Relaxed structures from a DFT study of Cu at the coincidence interface of Mo(110) with Al-terminated α-Al2O3(0001)

They can include metastable forms and reference structures, such as a clean host or a free molecule. Learned potentials proposed many of the starting structures, and made any amorphous part.

A slab (Al32CuMo70O48), relaxed in r2SCAN with the first 27 atoms held:
151
Lattice="6.3667 5.1451 0 -5.4572 7.7176 0 0 0 35.6" pbc="T T F"
O 1.099 3.025 13.116
O 5.239 6.445 13.091
O 0.149 11.355 13.106
O -1.373 4.248 13.217
O 3.167 4.872 13.168
O 0.704 5.77 13.162
O -1.648 6.896 13.197
O 2.981 7.551 13.239
O -4.165 8.044 13.21
O 0.429 8.667 13.195
O -2.083 9.647 13.171
O 2.474 10.257 13.258
Al -0.515 2.808 13.738
Al 4.003 3.462 13.732
Al 1.34 7.282 13.739
Al -3.272 6.664 13.76
Mo 2.335 2.534 16.026
Mo -1.256 5.036 15.988
Mo 1.412 5.126 16.042
Mo -4.881 7.73 16.048
Mo 3.264 7.663 15.986
Mo 2.358 10.253 16.019
Mo 4.191 5.142 16.103
Mo -2.11 7.685 16.119
Mo 0.545 7.733 16.233
Mo -0.348 10.283 16.15
Mo -0.367 2.527 16.312
Al 1.685 4.624 6.51
Al 6.235 5.264 6.5
Al -1.048 8.481 6.503
Al 3.499 9.127 6.514
O 2.569 3.195 6.646
O 0.497 1.675 6.664
O 0.028 4.401 6.686
O 4.578 5.043 6.675
O -2.232 5.535 6.676
O 2.314 6.181 6.669
O -0.163 7.057 6.665
O 4.385 7.702 6.652
O -2.702 8.254 6.683
O 1.844 8.899 6.693
O -0.41 10.033 6.669
O 1.659 11.553 6.659
Al 4.071 3.538 7.548
Al -0.478 2.894 7.553
Al -3.207 6.753 7.563
Al 1.34 7.396 7.566
Al 1.954 1.799 7.814
Al -0.776 5.657 7.825
Al 3.773 6.303 7.813
Al 1.044 10.157 7.826
O 0.932 3.061 8.835
O -1.36 4.055 8.811
O 3.187 4.698 8.788
O 0.764 5.972 8.831
O 5.309 6.618 8.82
O -4.088 7.907 8.801
O 0.462 8.551 8.822
O -1.965 9.823 8.826
O 2.582 10.464 8.842
O 0.022 11.415 8.839
O -1.8 6.913 8.855
O 2.75 7.563 8.853
Al 1.613 4.588 9.694
Al 6.155 5.235 9.693
Al -1.126 8.442 9.715
Al 3.43 9.085 9.72
Al -0.458 2.836 10.157
Al 4.092 3.468 10.153
Al -3.196 6.686 10.169
Al 1.35 7.338 10.168
O 0.399 1.43 10.992
O 2.493 3.373 11.015
O 0.218 4.382 11.002
O 4.761 5.015 10.982
O 2.218 5.961 11.027
O -0.249 7.217 11.05
O 4.31 7.89 11.043
O -2.524 8.224 11.027
O -0.529 9.782 11.023
O 1.581 11.709 11.044
O -2.349 5.307 11.06
O 2.038 8.868 11.052
Al 1.915 1.779 11.99
Al -0.788 5.644 12.015
Al 3.77 6.29 11.988
Al 1.005 10.122 12.015
Al 1.652 4.528 12.254
Al 6.171 5.154 12.259
Al -1.102 8.386 12.297
Al 3.473 9.05 12.308
Mo 1.483 1.244 18.243
Mo -2.204 3.846 18.226
Mo 3.258 3.833 18.205
Mo -3.077 6.403 18.2
Mo 2.369 6.412 18.224
Mo 0.566 11.552 18.218
Mo 0.56 3.857 18.264
Mo -0.368 6.394 18.252
Mo 5.069 6.384 18.287
Mo -1.286 9.001 18.266
Mo 1.489 8.982 18.256
Mo 2.365 2.549 20.482
Mo -0.363 2.551 20.48
Mo -1.281 5.12 20.469
Mo 1.457 5.12 20.475
Mo 4.184 5.119 20.474
Mo -4.902 7.692 20.479
Mo -2.181 7.69 20.484
Mo 0.548 7.693 20.485
Mo 3.273 7.701 20.485
Mo -0.365 10.271 20.467
Mo 2.364 10.273 20.477
Mo 1.447 1.262 22.698
Mo -2.188 3.834 22.705
Mo 0.538 3.845 22.704
Mo 3.282 3.841 22.707
Mo -3.086 6.409 22.706
Mo -0.36 6.414 22.705
Mo 2.364 6.406 22.705
Mo 5.088 6.407 22.704
Mo -1.283 8.985 22.71
Mo 1.447 8.981 22.716
Mo 0.556 11.549 22.713
Mo -0.372 2.557 24.924
Mo 2.357 2.576 24.917
Mo -1.284 5.127 24.943
Mo 4.181 5.112 24.916
Mo 1.457 5.151 24.941
Mo -4.932 7.673 24.92
Mo -2.175 7.708 24.929
Mo 0.544 7.698 24.909
Mo 3.266 7.674 24.953
Mo -0.368 10.258 24.951
Mo 2.369 10.264 24.953
Mo 1.476 1.283 27.083
Mo 3.253 3.832 27.137
Mo -0.413 6.412 27.136
Mo 2.363 6.408 27.068
Mo -1.268 8.99 27.1
Mo 0.497 11.537 27.14
Mo -2.172 3.809 27.195
Mo 0.557 3.866 27.19
Mo -3.124 6.418 27.207
Mo 5.128 6.385 27.154
Mo 1.475 9.002 27.154
Mo 2.186 2.418 29.075
Mo -0.258 2.547 29.112
Mo -1.365 5.106 29.12
Cu -4.697 7.647 29.107
Mo 2.511 10.202 29.11

A slab (Al32CuMo69O48), relaxed in r2SCAN with the first 27 atoms held:
150
Lattice="6.3667 5.1451 0 -5.4572 7.7176 0 0 0 35.6" pbc="T T F"
O 1.099 3.025 13.116
O 5.239 6.445 13.091
O 0.149 11.355 13.106
O -1.373 4.248 13.217
O 3.167 4.872 13.168
O 0.704 5.77 13.162
O -1.648 6.896 13.197
O 2.981 7.551 13.239
O -4.165 8.044 13.21
O 0.429 8.667 13.195
O -2.083 9.647 13.171
O 2.474 10.257 13.258
Al -0.515 2.808 13.738
Al 4.003 3.462 13.732
Al 1.34 7.282 13.739
Al -3.272 6.664 13.76
Mo 2.335 2.534 16.026
Mo -1.256 5.036 15.988
Mo 1.412 5.126 16.042
Mo -4.881 7.73 16.048
Mo 3.264 7.663 15.986
Mo 2.358 10.253 16.019
Mo 4.191 5.142 16.103
Mo -2.11 7.685 16.119
Mo 0.545 7.733 16.233
Mo -0.348 10.283 16.15
Mo -0.367 2.527 16.312
Al 1.685 4.624 6.51
Al 6.235 5.263 6.5
Al -1.048 8.481 6.503
Al 3.499 9.127 6.514
O 2.569 3.195 6.646
O 0.497 1.674 6.664
O 0.028 4.401 6.686
O 4.578 5.042 6.676
O -2.232 5.535 6.676
O 2.314 6.181 6.669
O -0.164 7.057 6.665
O 4.385 7.702 6.653
O -2.702 8.254 6.683
O 1.844 8.899 6.694
O -0.41 10.032 6.67
O 1.659 11.553 6.659
Al 4.071 3.538 7.548
Al -0.478 2.894 7.553
Al -3.207 6.753 7.563
Al 1.34 7.395 7.566
Al 1.954 1.799 7.814
Al -0.776 5.657 7.825
Al 3.773 6.303 7.814
Al 1.044 10.157 7.826
O 0.932 3.06 8.835
O -1.36 4.055 8.811
O 3.187 4.698 8.789
O 0.764 5.971 8.831
O 5.309 6.617 8.82
O -4.088 7.906 8.801
O 0.462 8.55 8.822
O -1.965 9.823 8.826
O 2.582 10.464 8.843
O 0.022 11.415 8.839
O -1.8 6.913 8.856
O 2.75 7.563 8.853
Al 1.613 4.587 9.694
Al 6.155 5.234 9.693
Al -1.126 8.442 9.715
Al 3.43 9.084 9.72
Al -0.458 2.836 10.157
Al 4.092 3.468 10.153
Al -3.196 6.685 10.169
Al 1.35 7.338 10.168
O 0.399 1.43 10.992
O 2.493 3.373 11.015
O 0.218 4.381 11.002
O 4.761 5.015 10.982
O 2.218 5.961 11.027
O -0.249 7.217 11.05
O 4.309 7.889 11.043
O -2.524 8.224 11.027
O -0.529 9.782 11.023
O 1.581 11.708 11.044
O -2.349 5.306 11.06
O 2.038 8.868 11.052
Al 1.914 1.779 11.99
Al -0.788 5.644 12.014
Al 3.77 6.29 11.988
Al 1.005 10.122 12.015
Al 1.652 4.528 12.254
Al 6.17 5.154 12.259
Al -1.101 8.386 12.297
Al 3.473 9.05 12.307
Mo 1.484 1.243 18.242
Mo -2.203 3.845 18.227
Mo 3.26 3.832 18.207
Mo -3.075 6.404 18.199
Mo 2.372 6.411 18.224
Mo 0.568 11.548 18.219
Mo 0.563 3.855 18.263
Mo -0.365 6.392 18.252
Mo 5.072 6.381 18.286
Mo -1.285 9.001 18.265
Mo 1.49 8.98 18.256
Mo -0.356 2.549 20.478
Mo 2.368 2.546 20.486
Mo -1.276 5.118 20.466
Mo 1.462 5.119 20.48
Mo 4.19 5.116 20.472
Mo -4.898 7.689 20.482
Mo -2.178 7.687 20.485
Mo 0.551 7.694 20.479
Mo 3.282 7.696 20.48
Mo -0.362 10.269 20.464
Mo 2.369 10.267 20.481
Mo 1.451 1.259 22.7
Mo -2.169 3.835 22.708
Mo 0.544 3.838 22.709
Mo 3.292 3.835 22.709
Mo -3.075 6.407 22.703
Mo -0.354 6.411 22.707
Mo 2.368 6.4 22.697
Mo 5.092 6.402 22.712
Mo -1.28 8.983 22.718
Mo 1.46 8.981 22.705
Mo 0.557 11.549 22.709
Mo -0.353 2.55 24.937
Mo 2.348 2.567 24.947
Mo 1.479 5.136 24.928
Mo 4.192 5.112 24.91
Mo -4.91 7.677 24.924
Mo -2.176 7.72 24.922
Mo 0.542 7.683 24.907
Mo 3.272 7.672 24.934
Mo 2.373 10.269 24.921
Mo -1.268 5.123 24.953
Mo -0.358 10.265 24.956
Mo 3.231 3.823 27.138
Mo 2.37 6.392 27.069
Mo 5.139 6.409 27.139
Mo -0.319 6.491 27.065
Mo -1.257 8.988 27.117
Mo 1.461 8.994 27.127
Mo 1.472 1.25 27.167
Mo -2.276 3.757 27.168
Mo 0.499 3.896 27.208
Mo -3.057 6.39 27.17
Mo 0.582 11.56 27.164
Cu -1.305 5.068 28.995
Mo 2.275 10.306 28.959
Mo 2.183 2.502 29.067
Mo -0.221 2.555 29.109

A slab (Al32CuMo70O48), relaxed in r2SCAN with the first 27 atoms held:
151
Lattice="6.3667 5.1451 0 -5.4572 7.7176 0 0 0 35.6" pbc="T T F"
O 1.099 3.025 13.116
O 5.239 6.445 13.091
O 0.149 11.355 13.106
O -1.373 4.248 13.217
O 3.167 4.872 13.168
O 0.704 5.77 13.162
O -1.648 6.896 13.197
O 2.981 7.551 13.239
O -4.165 8.044 13.21
O 0.429 8.667 13.195
O -2.083 9.647 13.171
O 2.474 10.257 13.258
Al -0.515 2.808 13.738
Al 4.003 3.462 13.732
Al 1.34 7.282 13.739
Al -3.272 6.664 13.76
Mo 2.335 2.534 16.026
Mo -1.256 5.036 15.988
Mo 1.412 5.126 16.042
Mo -4.881 7.73 16.048
Mo 3.264 7.663 15.986
Mo 2.358 10.253 16.019
Mo 4.191 5.142 16.103
Mo -2.11 7.685 16.119
Mo 0.545 7.733 16.233
Mo -0.348 10.283 16.15
Mo -0.367 2.527 16.312
Al 1.684 4.624 6.51
Al 6.235 5.263 6.5
Al -1.047 8.481 6.504
Al 3.499 9.127 6.514
O 2.569 3.195 6.647
O 0.497 1.674 6.664
O 0.028 4.401 6.686
O 4.578 5.042 6.676
O -2.232 5.534 6.677
O 2.314 6.181 6.669
O -0.164 7.057 6.665
O 4.385 7.702 6.653
O -2.702 8.254 6.683
O 1.844 8.899 6.694
O -0.41 10.032 6.669
O 1.659 11.553 6.66
Al 4.071 3.538 7.548
Al -0.478 2.894 7.553
Al -3.206 6.753 7.563
Al 1.34 7.395 7.566
Al 1.954 1.799 7.814
Al -0.776 5.657 7.825
Al 3.773 6.303 7.813
Al 1.044 10.157 7.826
O 0.932 3.06 8.835
O -1.36 4.055 8.811
O 3.188 4.698 8.789
O 0.764 5.971 8.832
O 5.309 6.617 8.82
O -4.087 7.906 8.801
O 0.462 8.55 8.822
O -1.965 9.823 8.826
O 2.583 10.464 8.843
O 0.023 11.415 8.839
O -1.801 6.912 8.856
O 2.75 7.563 8.853
Al 1.613 4.587 9.694
Al 6.155 5.235 9.693
Al -1.126 8.442 9.715
Al 3.429 9.084 9.72
Al -0.458 2.836 10.157
Al 4.092 3.468 10.152
Al -3.196 6.685 10.169
Al 1.35 7.337 10.168
O 0.399 1.43 10.992
O 2.493 3.373 11.015
O 0.218 4.382 11.002
O 4.761 5.015 10.982
O 2.218 5.961 11.027
O -0.249 7.217 11.05
O 4.309 7.889 11.043
O -2.524 8.224 11.027
O -0.528 9.782 11.023
O 1.581 11.708 11.044
O -2.349 5.306 11.06
O 2.038 8.868 11.052
Al 1.915 1.78 11.989
Al -0.788 5.644 12.014
Al 3.771 6.29 11.987
Al 1.005 10.123 12.015
Al 1.652 4.528 12.254
Al 6.171 5.154 12.259
Al -1.101 8.386 12.297
Al 3.473 9.05 12.308
Mo 1.486 1.244 18.242
Mo -2.201 3.846 18.225
Mo 3.26 3.832 18.205
Mo -3.075 6.403 18.2
Mo 2.371 6.411 18.224
Mo 0.568 11.55 18.218
Mo 0.563 3.855 18.264
Mo -0.365 6.394 18.252
Mo 5.071 6.383 18.287
Mo -1.284 9.001 18.266
Mo 1.491 8.981 18.255
Mo -0.355 2.55 20.477
Mo 2.373 2.548 20.485
Mo -1.277 5.119 20.467
Mo 1.464 5.117 20.475
Mo 4.189 5.118 20.476
Mo -4.898 7.692 20.478
Mo -2.175 7.69 20.483
Mo 0.552 7.692 20.483
Mo 3.276 7.699 20.486
Mo -0.36 10.27 20.465
Mo 2.368 10.271 20.477
Mo 1.451 1.259 22.702
Mo -2.178 3.83 22.702
Mo 0.55 3.84 22.703
Mo 3.292 3.835 22.711
Mo -3.079 6.408 22.703
Mo -0.349 6.412 22.704
Mo 2.369 6.405 22.697
Mo 5.093 6.402 22.706
Mo -1.278 8.985 22.713
Mo 1.449 8.984 22.716
Mo 0.561 11.545 22.71
Mo -0.353 2.553 24.93
Mo 2.371 2.558 24.943
Mo -1.273 5.117 24.929
Mo 1.484 5.137 24.943
Mo 4.196 5.125 24.903
Mo -4.911 7.69 24.918
Mo -2.172 7.698 24.918
Mo 0.545 7.689 24.903
Mo 3.257 7.678 24.945
Mo 2.369 10.259 24.94
Mo -0.359 10.268 24.972
Mo -0.392 6.378 27.113
Mo 2.37 6.408 27.075
Mo 5.134 6.439 27.114
Mo -1.314 8.894 27.12
Mo 0.598 11.637 27.117
Mo 1.501 1.27 27.193
Mo -2.191 3.815 27.178
Mo 3.278 3.837 27.169
Mo 0.567 3.855 27.179
Mo -3.126 6.399 27.194
Mo 1.464 8.978 27.171
Cu -0.357 10.267 29.002
Mo -0.339 2.638 29.1
Mo 2.29 2.599 29.063
Mo -1.284 5.033 29.099
Mo 2.452 10.218 29.063
